Relaxed point defects in Tb3Se2H5 (P63/mmc)

Each is one defect in a periodic cell, named by the atoms that it adds and removes. Nearby atoms may have rearranged, and its site needn't be the most stable one. Unless it was free, the lattice is the bulk crystal's, which may come from another functional.

One Tb vacancy (H70Se28Tb41), relaxed in r2SCAN:
139
Lattice="7.5982 6.5802 0 9.4977 -3.2901 0 -3.7991 0 -22.253" pbc="T T T"
H 6.227 -0.755 -22.072
H 3.651 -2.366 -21.702
H -1.656 0.911 -21.689
H 5.681 1.399 -21.702
H 1.861 1.131 -21.64
H 9.554 1.155 -21.631
H 7.596 4.408 -21.627
H 3.808 4.806 -21.619
H 7.692 0.034 -21.031
H 3.737 0.05 -20.94
H 1.935 3.307 -20.881
H 9.425 3.274 -20.777
H 5.674 3.357 -20.816
H 0.1 -0.025 -20.748
Tb 1.987 -1.115 -20.63
Tb 3.827 2.137 -20.623
Tb 7.545 2.144 -20.637
Tb -0.022 2.17 -20.646
Tb 11.297 2.198 -20.631
Tb 5.823 5.502 -20.613
Se 3.799 -2.236 -18.658
Se -1.875 1.065 -18.667
Se 1.918 1.088 -18.663
Se 9.479 1.068 -18.678
Se 3.802 4.421 -18.702
Se 7.62 4.368 -18.656
Se 5.697 1.103 -18.643
Tb 5.704 -1.107 -16.791
Tb 1.923 -1.124 -16.71
H 0.031 -0.023 -16.663
H 3.804 -0.005 -16.686
H 7.609 -0.014 -16.689
Tb 0.002 2.163 -16.714
Tb 3.82 2.195 -16.717
Tb 7.576 2.181 -16.706
Tb 11.39 2.194 -16.713
H 1.904 3.284 -16.705
H 5.7 3.312 -16.669
H 9.481 3.262 -16.666
H 13.3 3.276 -16.685
Tb 5.714 5.496 -16.708
Se 7.599 -2.195 -14.712
Se 1.91 1.091 -14.708
Se 5.7 1.085 -14.711
Se 9.499 1.085 -14.709
Se 3.802 4.385 -14.708
Se 7.604 4.381 -14.703
Se 11.409 4.381 -14.711
Tb 1.905 -1.101 -12.754
Tb 5.703 -1.1 -12.758
Tb 9.502 -1.101 -12.754
Tb 3.803 2.191 -12.754
Tb 7.6 2.189 -12.753
Tb 11.4 2.19 -12.754
Tb 5.702 5.482 -12.753
H 0.005 -0.004 -12.553
H 3.804 -0.003 -12.552
H 7.602 -0.004 -12.552
H 1.903 3.287 -12.551
H 5.702 3.288 -12.553
H 9.501 3.286 -12.553
H 13.3 3.287 -12.552
H 7.602 -2.195 -11.756
H 1.903 1.096 -11.754
H 5.702 1.097 -11.756
H 9.501 1.095 -11.754
H 3.802 4.387 -11.755
H 7.602 4.386 -11.753
H 11.4 4.386 -11.756
H 1.902 -1.094 -10.489
H 5.701 -1.094 -10.492
H 9.5 -1.094 -10.488
H 3.801 2.197 -10.49
H 7.6 2.195 -10.489
H 11.4 2.197 -10.49
H 5.701 5.487 -10.489
H 0.002 0.005 -9.679
H 3.8 0.005 -9.68
H 7.6 0.005 -9.679
H 11.399 0.005 -9.679
H 5.7 3.295 -9.679
H 9.499 3.295 -9.68
H 13.299 3.295 -9.68
Tb 7.6 -2.188 -9.521
Tb 1.901 1.102 -9.52
Tb 5.7 1.102 -9.522
Tb 9.499 1.101 -9.52
Tb 3.8 4.392 -9.522
Tb 7.6 4.392 -9.522
Tb 11.399 4.392 -9.522
Se 1.898 -1.086 -7.534
Se 5.701 -1.088 -7.535
Se 9.498 -1.088 -7.528
Se 3.798 2.201 -7.534
Se 7.601 2.2 -7.533
Se 11.396 2.2 -7.534
Se 5.7 5.494 -7.534
H 3.796 0.012 -5.565
H 11.394 0.009 -5.55
Tb 5.701 1.109 -5.563
Tb 13.296 1.106 -5.564
H 5.7 3.302 -5.566
H 9.497 3.3 -5.562
H 13.298 3.302 -5.565
Tb 7.598 4.397 -5.561
Tb 11.395 4.398 -5.566
Tb 7.599 -2.181 -5.55
H -0.001 0.014 -5.548
H 7.602 0.009 -5.548
Tb 1.897 1.11 -5.547
Tb 9.497 1.104 -5.545
Se 5.688 -1.079 -3.596
Se 3.812 2.201 -3.593
Se 7.6 2.218 -3.583
Se 11.399 2.211 -3.595
Se 15.192 2.199 -3.589
Se 9.491 5.502 -3.58
Se 9.494 -1.092 -3.523
Tb 7.492 -2.234 -1.606
Tb 1.982 1.083 -1.58
Tb 5.728 1.117 -1.588
Tb 13.285 1.09 -1.596
Tb 9.503 1.194 -1.585
Tb 7.589 4.448 -1.57
Tb 11.391 4.403 -1.604
H 3.838 0.011 -1.458
H 11.372 0.001 -1.472
H 5.702 3.313 -1.478
H 9.487 3.338 -1.469
H 13.256 3.275 -1.472
H 7.655 -0.018 -1.384
H -0.008 0.1 -1.281
H 5.698 -1.107 -0.663
H 3.823 2.211 -0.664
H 11.4 2.22 -0.661
H 15.148 2.182 -0.669
H 9.55 5.473 -0.655
H 7.58 2.291 -0.635
H 9.479 -1.116 -0.219
